Relaxed structures: R-3m KHoS2(10-14) on P3221 SiO2(10-10)

3 cells of KHoS2(10-14) on 4 of SiO2(10-10), with [12-3-1] along [1-210]; the film is strained by +3.1% and −1.6% in the plane and −0.2% along its normal. The learned potential PET-MAD placed the film on the substrate, for up to three pairs of terminations. DFT then relaxed up to 6 Å on each side of the interface, with the rest of the substrate held and the rest of the film rigid, and the same atoms of each slab alone.

The interface (21 Ho, 21 K, 120 O, 42 S and 60 Si atoms), relaxed in r2SCAN+rVV10:
264
Lattice="-9.748 0 0 -4.874 -10.7655 0 0 0 56" pbc="T T F"
O -10.149 -6.26 7.328
O -5.275 -6.26 7.328
O -5.275 -0.878 7.328
O -0.401 -0.878 7.328
Si -9.779 -7.012 8.579
Si -4.905 -7.012 8.579
Si -9.779 -1.629 8.579
Si -4.905 -1.629 8.579
O -10.487 -8.347 9.121
O -5.613 -8.347 9.121
O -10.487 -2.964 9.121
O -5.613 -2.964 9.121
O -8.673 -6.57 9.675
O -3.799 -6.57 9.675
O -8.673 -1.187 9.675
O -3.799 -1.187 9.675
O -12.494 -9.588 10.265
O -7.62 -9.588 10.265
O -7.62 -4.205 10.265
O -2.746 -4.205 10.265
Si -11.027 -8.972 10.511
Si -6.153 -8.972 10.511
Si -11.027 -3.589 10.511
Si -6.153 -3.589 10.511
Si -8.588 -5.385 10.787
Si -3.714 -5.385 10.787
Si -8.588 -0.003 10.787
Si -3.714 -0.003 10.787
O -10.067 -10.167 11.018
O -5.193 -10.167 11.018
O -10.067 -4.784 11.018
O -5.193 -4.784 11.018
O -11.06 -7.793 11.613
O -6.186 -7.793 11.613
O -6.186 -2.411 11.613
O -1.312 -2.411 11.613
O -8.052 -6.005 12.17
O -3.178 -6.005 12.17
O -8.052 -0.623 12.17
O -3.178 -0.623 12.17
Si -12.003 -7.187 12.774
Si -7.129 -7.187 12.774
Si -7.129 -1.804 12.774
Si -2.255 -1.804 12.774
O -12.946 -8.37 13.338
O -8.072 -8.37 13.338
O -8.072 -2.987 13.338
O -3.198 -2.987 13.338
O -11.078 -6.573 13.938
O -6.204 -6.573 13.938
O -6.204 -1.19 13.938
O -1.33 -1.19 13.938
O -10.093 -9.575 14.507
O -5.219 -9.575 14.507
O -10.093 -4.193 14.507
O -5.219 -4.193 14.507
Si -13.49 -8.971 14.733
Si -8.616 -8.971 14.733
Si -8.616 -3.588 14.733
Si -3.742 -3.588 14.733
Si -11.053 -5.383 15.033
Si -6.179 -5.383 15.033
Si -6.179 0 15.033
Si -1.305 0 15.033
O -12.53 -10.161 15.259
O -7.656 -10.161 15.259
O -7.656 -4.779 15.259
O -2.782 -4.779 15.259
O -8.641 -7.781 15.827
O -3.767 -7.781 15.827
O -8.641 -2.398 15.827
O -3.767 -2.398 15.827
O -10.51 -5.987 16.425
O -5.636 -5.987 16.425
O -5.636 -0.604 16.425
O -0.762 -0.604 16.425
Si -9.575 -7.177 16.993
Si -4.701 -7.177 16.993
Si -9.575 -1.794 16.993
Si -4.701 -1.794 16.993
O -10.51 -8.367 17.561
O -5.636 -8.367 17.561
O -10.51 -2.984 17.561
O -5.636 -2.984 17.561
O -8.641 -6.573 18.159
O -3.767 -6.573 18.159
O -8.641 -1.19 18.159
O -3.767 -1.19 18.159
O -12.53 -9.575 18.728
O -7.656 -9.575 18.728
O -7.656 -4.193 18.728
O -2.782 -4.193 18.728
Si -11.053 -8.971 18.954
Si -6.179 -8.971 18.954
Si -11.053 -3.588 18.954
Si -6.179 -3.588 18.954
Si -8.616 -5.383 19.254
Si -3.742 -5.383 19.254
Si -8.616 0 19.254
Si -3.742 0 19.254
O -10.093 -10.161 19.48
O -5.219 -10.161 19.48
O -10.093 -4.779 19.48
O -5.219 -4.779 19.48
O -11.078 -7.781 20.048
O -6.204 -7.781 20.048
O -6.204 -2.398 20.048
O -1.33 -2.398 20.048
O -8.073 -5.987 20.646
O -3.199 -5.987 20.646
O -8.073 -0.604 20.646
O -3.199 -0.604 20.646
Si -12.012 -7.177 21.214
Si -7.138 -7.177 21.214
Si -7.138 -1.794 21.214
Si -2.264 -1.794 21.214
O -12.947 -8.367 21.782
O -8.073 -8.367 21.782
O -8.073 -2.984 21.782
O -3.199 -2.984 21.782
O -11.078 -6.573 22.381
O -6.204 -6.573 22.381
O -6.204 -1.19 22.381
O -1.33 -1.19 22.381
O -10.093 -9.575 22.949
O -5.219 -9.575 22.949
O -10.093 -4.193 22.949
O -5.219 -4.193 22.949
Si -13.49 -8.971 23.175
Si -8.616 -8.971 23.175
Si -8.616 -3.588 23.175
Si -3.742 -3.588 23.175
Si -11.067 -5.367 23.447
Si -6.191 -5.357 23.443
Si -6.17 -0.033 23.503
Si -1.283 -0.042 23.515
O -12.506 -10.135 23.735
O -7.622 -10.138 23.728
O -7.677 -4.796 23.682
O -2.796 -4.786 23.689
O -3.808 -7.763 24.215
O -8.709 -7.796 24.259
O -8.577 -2.355 24.277
O -3.725 -2.364 24.269
O -10.513 -5.928 24.828
O -5.548 -5.816 24.824
O -5.728 -0.796 24.872
O -0.797 -0.796 24.889
Si -4.667 -7.033 25.347
Si -9.562 -7.07 25.405
Si -4.653 -1.86 25.52
Si -9.438 -1.819 25.572
O -5.819 -8.018 25.912
O -10.57 -8.084 26.166
O -5.083 -3.257 26.217
O -3.535 -6.529 26.35
O -8.444 -6.363 26.312
O -9.734 -3.261 26.291
O -4.006 -0.97 26.716
O -7.992 -9.37 26.811
O -8.882 -0.899 26.819
O -12.717 -9.396 27.2
Si -6.625 -8.602 27.158
O -11.245 -4.985 27.351
Si -11.344 -8.597 27.481
O -6.402 -5.032 27.46
Si -2.792 -5.881 27.613
Si -8.838 -10.455 27.691
Si -7.679 -5.936 27.654
Si -10.036 -3.986 27.729
Si -5.226 -3.913 27.733
Si -13.877 -10.368 27.805
O -5.591 -9.66 27.773
O -10.282 -9.713 28.097
O -7.136 -7.427 28.227
O -11.87 -7.258 28.34
O -3.929 -4.912 28.261
O -8.847 -5.048 28.448
O -10.326 -2.848 28.774
O -5.473 -2.816 28.803
S -3.02 -0.24 29.525
S -13.745 -10.454 29.942
K -6.032 -0.733 30.146
Ho -10.194 -2.045 30.656
Ho -7.247 -8.677 30.772
K -12.774 -7.286 30.823
S -6.206 -6.361 30.933
K -4.553 -3.783 30.868
Ho -8.719 -5.33 31.018
S -9.669 -7.929 31.063
S -7.846 -2.932 31.117
S -11.299 -4.516 31.18
S -7.149 -9.153 33.411
S -10.532 -1.791 33.514
K -13.661 -9.888 33.596
Ho -9.72 -8.022 33.772
S -8.802 -5.48 33.762
Ho -11.316 -4.426 33.805
K -5.649 -6.226 33.875
K -7.284 -2.646 33.939
S -10.591 -10.62 33.981
S -12.259 -7.039 34.005
S -4.131 -3.387 34.016
Ho -3.228 -0.864 33.993
S -9.701 -8.018 36.566
S -11.325 -4.43 36.566
S -3.202 -0.841 36.566
Ho -10.636 -10.62 36.745
K -6.573 -8.827 36.745
Ho -12.26 -7.032 36.745
K -8.198 -5.239 36.745
Ho -4.137 -3.443 36.745
K -9.822 -1.65 36.745
S -13.195 -9.636 36.925
S -5.072 -6.048 36.925
S -6.696 -2.459 36.925
S -10.639 -10.586 39.483
S -12.264 -6.998 39.483
S -4.141 -3.409 39.483
Ho -13.199 -9.599 39.662
K -9.136 -7.807 39.662
Ho -5.076 -6.011 39.662
K -10.761 -4.218 39.662
Ho -6.7 -2.422 39.662
K -2.638 -0.63 39.662
S -6.011 -8.616 39.842
S -7.635 -5.027 39.842
S -9.26 -1.439 39.842
S -13.203 -9.566 42.4
S -5.08 -5.977 42.4
S -6.704 -2.389 42.4
K -10.075 -10.374 42.579
Ho -6.014 -8.579 42.579
K -11.7 -6.786 42.579
Ho -7.639 -4.99 42.579
K -3.576 -3.197 42.579
Ho -9.264 -1.402 42.579
S -8.574 -7.595 42.759
S -10.198 -4.006 42.759
S -2.075 -0.418 42.759
S -6.032 -8.597 45.365
S -7.657 -5.009 45.365
S -9.282 -1.42 45.365
K -12.692 -9.394 45.526
Ho -8.572 -7.575 45.533
K -4.569 -5.806 45.526
Ho -10.196 -3.987 45.533
K -6.193 -2.217 45.526
Ho -2.073 -0.398 45.533
S -9.54 -10.168 45.59
S -11.165 -6.58 45.59
S -3.041 -2.991 45.59
Ho -9.671 -10.222 48.234
Ho -11.295 -6.634 48.234
Ho -3.172 -3.045 48.234
S -8.706 -7.632 48.28
S -10.331 -4.043 48.28
S -2.208 -0.455 48.28
S -12.105 -9.156 48.604
K -5.523 -8.389 48.587
S -3.982 -5.568 48.604
K -7.148 -4.801 48.587
S -5.607 -1.979 48.604
K -8.773 -1.212 48.587

The strained slab of R-3m KHoS2(10-14) alone (21 Ho, 21 K and 42 S atoms), relaxed in r2SCAN+rVV10:
84
Lattice="-9.748 0 0 -4.874 -10.7655 0 0 0 32" pbc="T T F"
S -4.595 -10.042 7.091
K -12.766 -7.209 7.076
S -6.219 -6.454 7.091
K -4.647 -3.621 7.075
S -7.844 -2.865 7.091
K -6.275 -0.032 7.076
S -9.585 -7.966 7.414
S -11.21 -4.378 7.414
S -3.087 -0.789 7.414
Ho -7.015 -8.972 7.478
Ho -8.639 -5.383 7.478
Ho -10.265 -1.795 7.477
S -7.149 -9.027 10.087
S -8.773 -5.439 10.087
S -10.398 -1.85 10.087
K -13.724 -9.797 10.158
Ho -9.728 -8.027 10.152
K -5.602 -6.207 10.159
Ho -11.353 -4.438 10.152
K -7.226 -2.617 10.158
Ho -3.229 -0.85 10.152
S -10.625 -10.589 10.316
S -12.25 -7 10.316
S -4.126 -3.412 10.316
S -9.716 -8.006 12.906
S -11.341 -4.418 12.906
S -3.218 -0.829 12.906
Ho -10.651 -10.608 13.085
K -6.589 -8.815 13.085
Ho -12.276 -7.019 13.085
K -8.213 -5.226 13.085
Ho -4.152 -3.431 13.085
K -9.838 -1.638 13.085
S -13.211 -9.624 13.265
S -5.087 -6.035 13.265
S -6.712 -2.447 13.265
S -10.655 -10.574 15.823
S -12.28 -6.985 15.823
S -4.156 -3.397 15.823
Ho -13.214 -9.587 16.002
K -9.152 -7.794 16.002
Ho -5.091 -5.998 16.002
K -10.777 -4.206 16.002
Ho -6.716 -2.41 16.002
K -2.653 -0.617 16.002
S -6.026 -8.603 16.182
S -7.651 -5.015 16.182
S -9.275 -1.426 16.182
S -13.219 -9.553 18.74
S -5.095 -5.965 18.74
S -6.72 -2.376 18.74
K -10.091 -10.362 18.919
Ho -6.03 -8.566 18.919
K -11.715 -6.773 18.919
Ho -7.655 -4.978 18.919
K -3.592 -3.185 18.919
Ho -9.279 -1.389 18.919
S -8.589 -7.582 19.099
S -10.214 -3.994 19.099
S -2.091 -0.405 19.099
S -6.048 -8.585 21.705
S -7.673 -4.996 21.705
S -9.297 -1.408 21.705
S -9.556 -10.156 21.93
K -12.708 -9.382 21.866
Ho -8.587 -7.563 21.873
S -11.181 -6.567 21.93
K -4.584 -5.793 21.866
Ho -10.212 -3.974 21.873
S -3.057 -2.979 21.93
K -6.209 -2.205 21.866
Ho -2.089 -0.386 21.873
Ho -9.686 -10.21 24.574
S -8.722 -7.619 24.62
Ho -11.311 -6.621 24.574
S -10.347 -4.031 24.62
Ho -3.188 -3.033 24.574
S -2.223 -0.442 24.62
S -12.121 -9.144 24.944
K -5.539 -8.377 24.927
S -3.998 -5.555 24.944
K -7.164 -4.788 24.927
S -5.622 -1.967 24.944
K -8.788 -1.2 24.927

The interface (21 Ho, 21 K, 120 O, 42 S and 60 Si atoms), relaxed in r2SCAN+rVV10:
264
Lattice="-9.748 0 0 -4.874 -10.7655 0 0 0 53.76" pbc="T T F"
O -8.764 -6.82 6.603
O -3.89 -6.82 6.603
O -8.764 -1.437 6.603
O -3.89 -1.437 6.603
O -11.87 -10.005 6.841
O -6.995 -10.005 6.841
O -6.995 -4.622 6.841
O -2.122 -4.622 6.841
Si -8.28 -5.601 7.392
Si -3.406 -5.601 7.392
Si -8.28 -0.218 7.392
Si -3.406 -0.218 7.392
Si -10.784 -9.182 7.61
Si -5.91 -9.182 7.61
Si -10.784 -3.799 7.61
Si -5.91 -3.799 7.61
O -9.342 -9.734 7.699
O -4.468 -9.734 7.699
O -9.342 -4.351 7.699
O -4.468 -4.351 7.699
O -11.064 -7.963 8.554
O -6.19 -7.963 8.554
O -6.19 -2.581 8.554
O -1.316 -2.581 8.554
O -7.778 -5.902 8.957
O -2.904 -5.902 8.957
O -7.778 -0.52 8.957
O -2.904 -0.52 8.957
Si -11.986 -7.179 9.652
Si -7.112 -7.179 9.652
Si -7.112 -1.796 9.652
Si -2.238 -1.796 9.652
O -12.996 -8.296 10.227
O -8.122 -8.296 10.227
O -8.122 -2.913 10.227
O -3.248 -2.913 10.227
O -11.05 -6.605 10.838
O -6.176 -6.605 10.838
O -6.176 -1.223 10.838
O -1.302 -1.223 10.838
O -10.09 -9.585 11.361
O -5.216 -9.585 11.361
O -10.09 -4.202 11.361
O -5.216 -4.202 11.361
Si -13.493 -8.963 11.606
Si -8.619 -8.963 11.606
Si -8.619 -3.581 11.606
Si -3.745 -3.581 11.606
Si -11.053 -5.383 11.907
Si -6.179 -5.383 11.907
Si -6.179 0 11.907
Si -1.305 0 11.907
O -12.53 -10.161 12.133
O -7.656 -10.161 12.133
O -7.656 -4.779 12.133
O -2.782 -4.779 12.133
O -8.641 -7.781 12.701
O -3.767 -7.781 12.701
O -8.641 -2.398 12.701
O -3.767 -2.398 12.701
O -10.51 -5.987 13.299
O -5.636 -5.987 13.299
O -5.636 -0.604 13.299
O -0.762 -0.604 13.299
Si -9.575 -7.177 13.868
Si -4.701 -7.177 13.868
Si -9.575 -1.794 13.868
Si -4.701 -1.794 13.868
O -10.51 -8.367 14.436
O -5.636 -8.367 14.436
O -10.51 -2.984 14.436
O -5.636 -2.984 14.436
O -8.641 -6.573 15.034
O -3.767 -6.573 15.034
O -8.641 -1.19 15.034
O -3.767 -1.19 15.034
O -12.53 -9.575 15.602
O -7.656 -9.575 15.602
O -7.656 -4.193 15.602
O -2.782 -4.193 15.602
Si -11.053 -8.971 15.828
Si -6.179 -8.971 15.828
Si -11.053 -3.588 15.828
Si -6.179 -3.588 15.828
Si -8.616 -5.383 16.128
Si -3.742 -5.383 16.128
Si -8.616 0 16.128
Si -3.742 0 16.128
O -10.093 -10.161 16.354
O -5.219 -10.161 16.354
O -10.093 -4.779 16.354
O -5.219 -4.779 16.354
O -11.078 -7.781 16.922
O -6.204 -7.781 16.922
O -6.204 -2.398 16.922
O -1.33 -2.398 16.922
O -8.073 -5.987 17.52
O -3.199 -5.987 17.52
O -8.073 -0.604 17.52
O -3.199 -0.604 17.52
Si -12.012 -7.177 18.089
Si -7.138 -7.177 18.089
Si -7.138 -1.794 18.089
Si -2.264 -1.794 18.089
O -12.947 -8.367 18.657
O -8.073 -8.367 18.657
O -8.073 -2.984 18.657
O -3.199 -2.984 18.657
O -11.078 -6.573 19.255
O -6.204 -6.573 19.255
O -6.204 -1.19 19.255
O -1.33 -1.19 19.255
O -10.093 -9.575 19.823
O -5.219 -9.575 19.823
O -10.093 -4.193 19.823
O -5.219 -4.193 19.823
Si -13.49 -8.971 20.049
Si -8.616 -8.971 20.049
Si -8.616 -3.588 20.049
Si -3.742 -3.588 20.049
Si -11.053 -5.383 20.349
Si -6.179 -5.383 20.349
Si -6.179 0 20.349
Si -1.305 0 20.349
O -12.53 -10.161 20.575
O -7.656 -10.161 20.575
O -7.656 -4.779 20.575
O -2.782 -4.779 20.575
O -8.641 -7.781 21.143
O -3.767 -7.781 21.143
O -8.641 -2.398 21.143
O -3.767 -2.398 21.143
O -10.513 -5.975 21.744
O -5.658 -5.998 21.745
O -5.653 -0.641 21.741
O -0.736 -0.579 21.738
Si -9.555 -7.152 22.301
Si -4.697 -7.173 22.306
Si -9.514 -1.723 22.339
Si -4.587 -1.699 22.338
O -10.426 -8.38 22.863
O -5.62 -8.342 22.962
O -5.36 -2.932 23.076
O -10.447 -2.827 23.054
O -8.586 -6.506 23.415
O -3.718 -6.51 23.39
O -8.544 -1.02 23.438
O -3.634 -0.948 23.394
O -7.601 -4.09 23.826
O -2.714 -4.206 24.011
O -12.418 -9.413 24.143
Si -10.914 -8.84 24.336
Si -6.146 -3.584 24.285
Si -6.047 -8.868 24.435
Si -11.023 -3.525 24.396
O -7.518 -9.511 24.468
Si -8.542 -5.282 24.461
Si -13.342 -10.642 24.592
Si -3.614 -5.409 24.559
Si -8.559 -10.743 24.711
O -5.309 -5.005 24.776
O -9.998 -4.715 24.786
O -10.021 -10.08 24.854
O -5.055 -10.046 24.946
O -10.811 -7.513 25.25
O -5.88 -7.615 25.459
O -6.261 -2.557 25.525
O -1.465 -2.474 25.593
O -7.71 -5.784 25.751
O -3.212 -6.167 25.894
O -7.917 -0.587 25.948
Si -6.148 -6.108 25.983
O -3.414 -0.859 26.023
Si -7.548 -2.083 26.38
Si -11.742 -7.094 26.551
O -3.688 -3.546 26.578
Si -2.754 -2.256 26.622
O -8.522 -3.074 26.99
O -12.285 -8.435 27.192
O -5.599 -5.673 27.352
K -5.101 -9.714 27.957
S -10.901 -5.832 28.018
Ho -3.904 -4.758 28.455
S -2.301 -1.916 28.651
S -8.966 -9.111 28.99
K -7.389 -6.323 29.169
Ho -11.535 -8.321 29.26
S -5.895 -3.287 29.399
K -9.072 -2.82 29.389
S -7.399 -0.121 29.413
S -4.29 -7.226 29.549
Ho -4.82 -0.814 29.461
S -3.231 -4.477 31.794
S -11.368 -8.11 31.988
S -4.818 -0.881 32.044
K -8.135 -8.84 32.059
Ho -4.146 -7.027 32.144
Ho -5.726 -3.508 32.138
K -1.688 -1.649 32.112
Ho -12.351 -10.67 32.195
K -9.897 -5.303 32.216
S -5.069 -9.651 32.346
S -6.736 -6.016 32.318
S -8.33 -2.493 32.353
S -12.286 -10.642 34.887
S -4.163 -7.053 34.887
S -5.787 -3.465 34.887
Ho -5.098 -9.655 35.066
K -10.783 -7.862 35.066
Ho -6.722 -6.066 35.066
K -2.659 -4.274 35.066
Ho -8.347 -2.478 35.066
K -4.284 -0.685 35.066
S -7.657 -8.671 35.246
S -9.282 -5.083 35.246
S -1.158 -1.494 35.246
S -5.102 -9.621 37.804
S -6.726 -6.032 37.804
S -8.351 -2.444 37.804
K -11.722 -10.43 37.983
Ho -7.661 -8.634 37.983
K -3.598 -6.841 37.983
Ho -9.286 -5.046 37.983
K -5.223 -3.253 37.983
Ho -1.162 -1.457 37.983
S -10.22 -7.65 38.163
S -2.097 -4.062 38.163
S -3.722 -0.473 38.163
S -7.665 -8.6 40.722
S -9.29 -5.012 40.722
S -1.166 -1.423 40.722
K -4.537 -9.409 40.9
Ho -10.224 -7.613 40.9
K -6.162 -5.821 40.9
Ho -2.101 -4.025 40.9
K -7.786 -2.232 40.9
Ho -3.726 -0.436 40.9
S -11.159 -10.218 41.08
S -3.036 -6.63 41.08
S -4.66 -3.041 41.08
S -10.242 -7.632 43.686
S -2.119 -4.043 43.686
S -3.744 -0.455 43.686
K -7.154 -8.429 43.847
K -8.779 -4.84 43.847
K -0.655 -1.252 43.847
Ho -11.157 -10.199 43.854
S -13.75 -9.203 43.911
Ho -3.034 -6.61 43.854
S -5.627 -5.615 43.911
Ho -4.658 -3.022 43.854
S -7.251 -2.026 43.911
S -11.292 -10.255 46.601
Ho -13.881 -9.257 46.555
S -3.168 -6.666 46.601
Ho -5.757 -5.668 46.555
S -4.793 -3.078 46.601
Ho -7.382 -2.08 46.555
S -6.567 -8.191 46.925
K -9.733 -7.424 46.908
S -8.192 -4.603 46.925
K -11.358 -3.836 46.908
S -9.817 -1.014 46.925
K -3.235 -0.247 46.908
